Relaxed point defects in TeCa2As2In2 (P63/mmc)

Each is one defect in a periodic cell, named by the atoms that it adds and removes. Nearby atoms may have rearranged, and its site needn't be the most stable one. Unless it was free, the lattice is the bulk crystal's, which may come from another functional.

One Te vacancy (As28Ca28In28Te13), relaxed in r2SCAN+rVV10:
97
Lattice="-8.466 -7.3318 0 2.1165 -10.9977 0 -2.1165 -3.6659 25.1618" pbc="T T T"
Te -4.254 -14.687 -0.001
Te -6.359 -10.968 -0.001
Te -2.086 -11.005 -0.001
Te 0.01 -7.362 0.001
Te -4.264 -7.325 0.001
Te -2.096 -3.643 0.001
Ca -6.352 -15.959 1.884
Ca -4.233 -12.219 1.91
Ca 0.065 -12.186 1.884
Ca -2.129 -8.555 1.92
Ca -6.412 -8.514 1.884
Ca -4.228 -4.876 1.921
Ca 0.007 -4.898 1.92
As -6.346 -13.462 3.679
As -2.101 -13.428 3.679
As -4.252 -9.769 3.679
As 0.005 -9.78 3.691
As -6.356 -6.112 3.692
As -2.116 -6.11 3.7
As 0.002 -2.437 3.692
In -6.35 -18.329 4.9
In -4.221 -14.657 4.877
In -6.35 -11.011 4.877
In -2.128 -10.99 4.877
In -4.239 -7.335 4.885
In 0.006 -7.335 4.885
In -2.117 -3.659 4.885
In -6.349 -18.33 7.683
In -4.231 -14.664 7.665
In -6.351 -11 7.665
In -2.118 -10.996 7.665
In -4.234 -7.332 7.67
In 0.001 -7.333 7.671
In -2.116 -3.665 7.67
As -4.231 -17.105 8.863
As -6.348 -13.443 8.858
As -2.116 -13.44 8.857
As -8.465 -9.778 8.863
As -4.235 -9.777 8.857
As -0.003 -9.776 8.863
As -2.117 -6.11 8.858
Ca -6.349 -15.885 10.659
Ca -8.466 -12.221 10.659
Ca -4.233 -12.219 10.658
Ca -0.001 -12.22 10.659
Ca -6.349 -8.554 10.659
Ca -2.118 -8.554 10.659
Ca -4.232 -4.887 10.659
Te -6.35 -18.329 12.58
Te -4.233 -14.664 12.581
Te -6.349 -10.998 12.581
Te -2.117 -10.997 12.581
Te -4.233 -7.332 12.581
Te 0 -7.332 12.581
Te -2.116 -3.666 12.581
Ca -4.234 -17.109 14.503
Ca -6.348 -13.442 14.503
Ca -2.117 -13.441 14.503
Ca -8.465 -9.775 14.502
Ca -4.233 -9.776 14.504
Ca 0 -9.775 14.503
Ca -2.117 -6.111 14.503
As -6.349 -15.886 16.304
As -8.463 -12.219 16.298
As -4.231 -12.219 16.304
As -0.001 -12.217 16.299
As -6.35 -8.555 16.305
As -2.118 -8.552 16.304
As -4.235 -4.89 16.299
In -6.35 -18.331 17.491
In -8.467 -14.662 17.491
In -4.232 -14.663 17.491
In -6.348 -11 17.497
In -2.115 -10.995 17.497
In -4.235 -7.332 17.497
In -2.117 -3.666 17.479
In -6.349 -18.336 20.277
In -8.472 -14.66 20.276
In -4.227 -14.66 20.277
In -6.338 -11.006 20.285
In -2.116 -10.984 20.285
In -4.245 -7.338 20.285
In -2.116 -3.666 20.262
As -8.468 -19.558 21.47
As -6.35 -15.886 21.462
As -2.11 -15.884 21.47
As -8.471 -12.215 21.47
As -4.214 -12.227 21.483
As -6.365 -8.568 21.483
As -2.12 -8.533 21.483
Ca -8.473 -17.097 23.242
Ca -4.238 -17.119 23.241
Ca -6.337 -13.44 23.242
Ca -2.054 -13.481 23.277
Ca -8.531 -9.81 23.278
Ca -4.233 -9.776 23.252
Ca -2.114 -6.037 23.278
